Relaxed structures: I-42d CuAlSe2(110) on P-43m Cu3TaS4(110)

2 cells of CuAlSe2(110) on 2 of Cu3TaS4(110), with [1-10] along [1-10]; the film is strained by −1.1% and −2.3% in the plane and +1.3% along its normal. The learned potential PET-MAD placed the film on the substrate, for up to three pairs of terminations. DFT then relaxed up to 6 Å on each side of the interface, with the rest of the substrate held and the rest of the film rigid, and the same atoms of each slab alone.

The interface (24 Al, 54 Cu, 40 S, 48 Se and 10 Ta atoms), relaxed in r2SCAN+rVV10:
176
Lattice="0 7.7047 0 -10.8961 0 0 0 0 57.6" pbc="T T F"
S -6.725 4.212 7.052
S -1.277 4.212 7.052
Cu -7.927 6 7.503
Cu -2.478 6 7.503
S -9.53 2.035 8.911
S -4.082 2.035 8.911
Ta -8.155 3.852 8.867
Ta -2.707 3.852 8.867
Cu -10.88 3.923 8.965
Cu -5.432 3.923 8.965
S -9.494 5.798 9.053
S -4.046 5.798 9.053
Cu -8.243 1.918 10.828
Cu -2.795 1.918 10.828
S -6.86 3.804 10.783
S -1.412 3.804 10.783
Cu -8.118 5.724 10.904
Cu -2.67 5.724 10.904
S -6.843 7.703 10.902
S -1.395 7.703 10.902
Ta -8.172 0 12.782
Cu -5.448 0 12.782
Ta -2.724 0 12.782
Cu 0 0 12.782
S -9.505 1.885 12.782
S -4.057 1.885 12.782
S -9.505 5.819 12.782
S -4.057 5.819 12.782
S -6.839 0 14.667
S -1.391 0 14.667
Cu -8.172 1.926 14.708
Cu -2.724 1.926 14.708
S -6.839 3.852 14.749
S -1.391 3.852 14.749
Cu -8.172 5.779 14.708
Cu -2.724 5.779 14.708
S -9.505 1.967 16.634
S -4.057 1.967 16.634
Ta -8.172 3.852 16.634
Cu -5.448 3.852 16.634
Ta -2.724 3.852 16.634
Cu 0 3.852 16.634
S -9.505 5.738 16.634
S -4.057 5.738 16.634
S -6.839 3.852 18.52
S -1.391 3.852 18.52
S -6.839 0 18.601
S -1.391 0 18.601
Cu -8.172 1.926 18.56
Cu -2.724 1.926 18.56
Cu -8.172 5.779 18.56
Cu -2.724 5.779 18.56
Ta -8.172 0 20.486
Cu -5.448 0 20.486
Ta -2.724 0 20.486
Cu 0 0 20.486
S -9.505 1.885 20.486
S -4.057 1.885 20.486
S -9.505 5.819 20.486
S -4.057 5.819 20.486
S -6.842 0.011 22.372
Cu -2.739 1.937 22.409
Cu -8.204 1.955 22.406
S -1.373 3.84 22.447
Cu -2.69 5.739 22.383
Cu -8.146 5.765 22.424
S -1.391 7.702 22.368
S -6.853 3.848 22.478
S -9.518 2.038 24.288
S -4.039 2.004 24.315
Cu -10.866 3.928 24.298
Cu -5.406 3.869 24.26
S -4.053 5.731 24.255
S -9.461 5.753 24.342
Ta -8.143 3.836 24.396
Ta -2.682 3.843 24.365
S -1.346 4.116 26.231
S -6.754 4.114 26.269
Cu -3.051 5.597 26.286
Cu -8.441 5.633 26.37
Se -9.497 2.186 27.787
Se -4.11 2.182 28.04
Cu -0.166 3.905 28.174
Al -5.521 4.076 28.248
Se -4.287 6.076 28.167
Se -9.713 6.018 28.289
Cu -5.352 0.351 28.732
Al -10.523 0.495 28.879
Cu -8.669 2.051 29.989
Al -2.946 2.164 30.114
Se -6.996 3.894 30.143
Cu -3.007 5.929 30.15
Se -1.582 0.191 30.16
Se -1.514 4.071 30.156
Al -8.296 5.864 30.217
Se -7.066 0.205 30.278
Cu -0.223 0.184 32.137
Cu -5.676 4.03 32.147
Al -5.627 0.213 32.19
Se -9.714 2.128 32.179
Se -4.224 2.131 32.153
Al -0.215 4.054 32.161
Se -9.69 5.964 32.169
Se -4.263 5.966 32.189
Se -6.972 0.194 34.158
Se -1.521 0.19 34.18
Al -8.364 2.12 34.169
Cu -2.932 2.117 34.171
Se -6.969 4.043 34.18
Se -1.524 4.046 34.158
Cu -8.38 5.97 34.171
Al -2.916 5.972 34.169
Cu -5.656 0.193 36.164
Al -0.192 0.194 36.167
Se -9.693 2.117 36.157
Se -4.248 2.121 36.178
Al -5.64 4.046 36.167
Cu -0.208 4.045 36.164
Se -9.696 5.973 36.178
Se -4.245 5.969 36.157
Se -6.969 0.19 38.175
Se -1.524 0.194 38.153
Cu -8.38 2.117 38.165
Al -2.916 2.12 38.163
Se -6.972 4.046 38.153
Se -1.521 4.043 38.175
Al -8.364 5.972 38.163
Cu -2.932 5.97 38.165
Al -5.64 0.194 40.161
Cu -0.208 0.193 40.158
Se -9.696 2.121 40.172
Se -4.245 2.117 40.151
Cu -5.656 4.045 40.158
Al -0.192 4.046 40.161
Se -9.693 5.969 40.151
Se -4.248 5.973 40.172
Se -6.972 0.194 42.147
Se -1.524 4.046 42.147
Se -1.521 0.19 42.169
Al -8.364 2.12 42.158
Cu -2.932 2.117 42.16
Se -6.969 4.043 42.169
Cu -8.38 5.97 42.16
Al -2.916 5.972 42.158
Se -9.693 2.117 44.146
Se -4.245 5.969 44.146
Cu -5.656 0.193 44.153
Al -0.192 0.194 44.156
Se -4.248 2.121 44.167
Al -5.64 4.046 44.156
Cu -0.208 4.045 44.153
Se -9.696 5.973 44.167
Se -6.953 0.192 46.148
Se -1.505 4.044 46.148
Se -1.546 0.209 46.151
Cu -8.389 2.107 46.183
Al -2.931 2.151 46.151
Se -6.994 4.062 46.151
Al -8.379 6.003 46.151
Cu -2.941 5.96 46.183
Al -5.602 0.153 48.149
Se -9.756 2.016 48.148
Se -4.33 2.175 48.074
Al -0.154 4.005 48.149
Se -4.308 5.868 48.148
Se -9.778 6.027 48.074
Cu -0.557 0.139 48.384
Cu -6.005 3.991 48.384
Cu -2.477 2.033 49.486
Al -7.836 2.286 49.506
Cu -7.925 5.885 49.486
Al -2.388 6.138 49.506
Se -6.871 0.231 50.139
Se -1.423 4.084 50.139
Se -1.497 0.242 50.565
Se -6.945 4.095 50.565

The strained slab of I-42d CuAlSe2(110) alone (24 Al, 24 Cu and 48 Se atoms), relaxed in r2SCAN+rVV10:
96
Lattice="0 7.7047 0 -10.8961 0 0 0 0 35.84" pbc="T T F"
Se -9.646 2.166 6.503
Se -4.198 6.019 6.504
Se -4.15 2.156 6.926
Se -9.598 6.007 6.926
Cu -5.193 0.101 7.575
Al -10.55 0.364 7.578
Cu -10.64 3.952 7.575
Al -5.101 4.217 7.579
Cu -8.707 2.063 8.683
Cu -3.258 5.915 8.683
Se -1.58 0.081 8.929
Al -2.878 2.073 8.921
Se -7.029 3.933 8.929
Al -8.326 5.926 8.921
Se -7.041 0.24 8.998
Se -1.593 4.092 8.998
Al -5.644 0.218 10.933
Cu -0.207 0.175 10.898
Se -9.703 2.127 10.921
Se -4.216 2.116 10.929
Cu -5.655 4.027 10.898
Al -0.196 4.07 10.933
Se -9.664 5.968 10.929
Se -4.255 5.979 10.921
Se -6.963 0.188 12.916
Se -1.511 0.184 12.938
Al -8.355 2.114 12.927
Cu -2.923 2.111 12.929
Se -6.959 4.037 12.938
Se -1.515 4.04 12.916
Cu -8.371 5.963 12.929
Al -2.906 5.966 12.927
Cu -5.647 0.187 14.922
Al -0.182 0.188 14.925
Se -9.683 2.111 14.915
Se -4.239 2.115 14.936
Al -5.63 4.04 14.925
Cu -0.199 4.039 14.922
Se -9.687 5.967 14.936
Se -4.235 5.963 14.915
Se -6.959 0.184 16.933
Se -1.515 0.188 16.911
Cu -8.371 2.111 16.923
Al -2.906 2.114 16.921
Se -6.963 4.04 16.911
Se -1.511 4.037 16.933
Al -8.355 5.966 16.921
Cu -2.923 5.963 16.923
Al -5.63 0.188 18.919
Cu -0.199 0.187 18.916
Se -9.687 2.115 18.93
Se -4.235 2.111 18.909
Cu -5.647 4.039 18.916
Al -0.182 4.04 18.919
Se -9.683 5.963 18.909
Se -4.239 5.967 18.93
Se -6.963 0.188 20.905
Se -1.511 0.184 20.927
Al -8.355 2.114 20.916
Cu -2.923 2.111 20.918
Se -6.959 4.037 20.927
Se -1.515 4.04 20.905
Cu -8.371 5.963 20.918
Al -2.906 5.966 20.916
Cu -5.647 0.187 22.911
Al -0.182 0.188 22.914
Se -9.683 2.111 22.904
Se -4.239 2.115 22.925
Al -5.63 4.04 22.914
Cu -0.199 4.039 22.911
Se -9.687 5.967 22.925
Se -4.235 5.963 22.904
Se -6.944 0.186 24.906
Se -1.537 0.203 24.909
Cu -8.38 2.101 24.941
Al -2.921 2.145 24.91
Se -1.496 4.038 24.906
Se -6.985 4.056 24.909
Al -8.37 5.997 24.91
Cu -2.931 5.953 24.941
Se -4.321 2.168 26.832
Se -9.769 6.021 26.832
Al -5.593 0.147 26.907
Se -9.747 2.01 26.905
Al -0.145 3.999 26.907
Se -4.299 5.862 26.905
Cu -0.547 0.133 27.142
Cu -5.995 3.985 27.142
Cu -2.468 2.026 28.244
Cu -7.916 5.879 28.244
Al -7.827 2.28 28.264
Al -2.378 6.132 28.264
Se -6.862 0.225 28.897
Se -1.413 4.077 28.897
Se -1.487 0.236 29.323
Se -6.935 4.088 29.323
